Relaxed point defects in Y4TiGe3O14 (R-3m)

Each is one defect in a periodic cell, named by the atoms that it adds and removes. Nearby atoms may have rearranged, and its site needn't be the most stable one. Unless it was free, the lattice is the bulk crystal's, which may come from another functional.

One O vacancy (Ge12O55Ti4Y16), relaxed in r2SCAN:
87
Lattice="-7.0296 -4.0585 5.7765 0 8.1171 5.7765 -7.0296 4.0585 -5.7765" pbc="T T T"
Ge -7.026 2.047 -2.86
O -5.601 3.231 -2.466
O -8.45 3.255 -2.468
O -7.015 5.687 -2.492
O -4.977 5.266 -1.053
O -7.035 1.678 -1.01
O -9.087 5.284 -1.034
O -7.075 8.143 -0.76
O -10.535 2.024 -0.714
O -3.513 2.026 -0.727
Ti -7.026 -0.002 0.011
Y -8.78 3.048 0.009
Y -1.76 3.048 0.002
Y -5.254 3.056 0.017
Y -7.025 6.095 -0.013
Y -8.754 9.113 0.203
O -7.024 4.073 0.724
O -12.622 0.815 1.01
O -8.477 0.835 1.026
O -1.459 0.844 1.01
O -5.579 0.852 1.03
O -10.532 4.436 1.01
O -3.52 4.425 0.959
O -9.101 6.923 1.049
O -4.974 6.93 1.009
O -7.031 10.508 1.049
O -11.946 2.839 2.441
O -10.54 0.384 2.458
O -3.508 0.414 2.479
O -9.117 2.849 2.458
O -4.885 2.892 2.487
O -2.028 2.916 2.476
O -7.045 6.499 2.467
O -8.459 8.943 2.504
O -5.636 8.939 2.467
Y -3.556 -2.006 2.909
Ge -12.293 0.99 2.869
Ge -8.778 1.01 2.88
Ge -1.75 1.034 2.876
Ge -5.255 1.051 2.884
Y -13.921 3.979 2.861
Ge -10.518 4.063 2.869
Y -7.001 4.064 2.889
Ge -3.44 4.193 2.882
Ge -1.836 6.97 2.882
Ge -8.801 7.09 2.916
Ge -5.303 7.12 2.886
Y -3.505 10.119 2.889
O -8.452 -0.837 3.293
O -5.613 -0.818 3.309
O -7.016 1.65 3.293
O -11.947 5.261 3.285
O -9.114 5.264 3.311
O -4.977 5.3 3.318
O -10.559 7.72 3.309
O -3.563 7.748 3.318
O -7.042 -2.411 4.746
O -9.089 1.189 4.727
O -4.948 1.216 4.746
O -10.563 3.706 4.724
O -12.634 7.257 4.743
O -3.44 3.789 4.785
O -1.487 7.172 4.785
O -8.485 7.283 4.766
O -5.602 7.293 4.767
O -7.026 4.058 5.05
Y -5.274 -1.014 5.732
Ti -10.546 2.03 5.743
Y -7.034 2.03 5.778
Ti -3.501 2.057 5.751
Y -12.305 5.066 5.764
Y -8.788 5.052 5.793
Y -5.264 5.077 5.764
Y -10.544 8.11 5.785
Y -3.514 8.108 5.764
Ti -0.017 8.091 5.751
O -7.014 -0.009 6.481
O -10.554 6.075 6.501
O -3.53 6.097 6.538
O -9.107 2.865 6.736
O -4.975 2.87 6.786
O -7.042 6.435 6.806
O -7.054 2.328 8.253
O -8.462 4.814 8.263
O -5.627 4.861 8.255
Ge -5.286 3.028 8.653
Ge -7.053 6.055 8.66
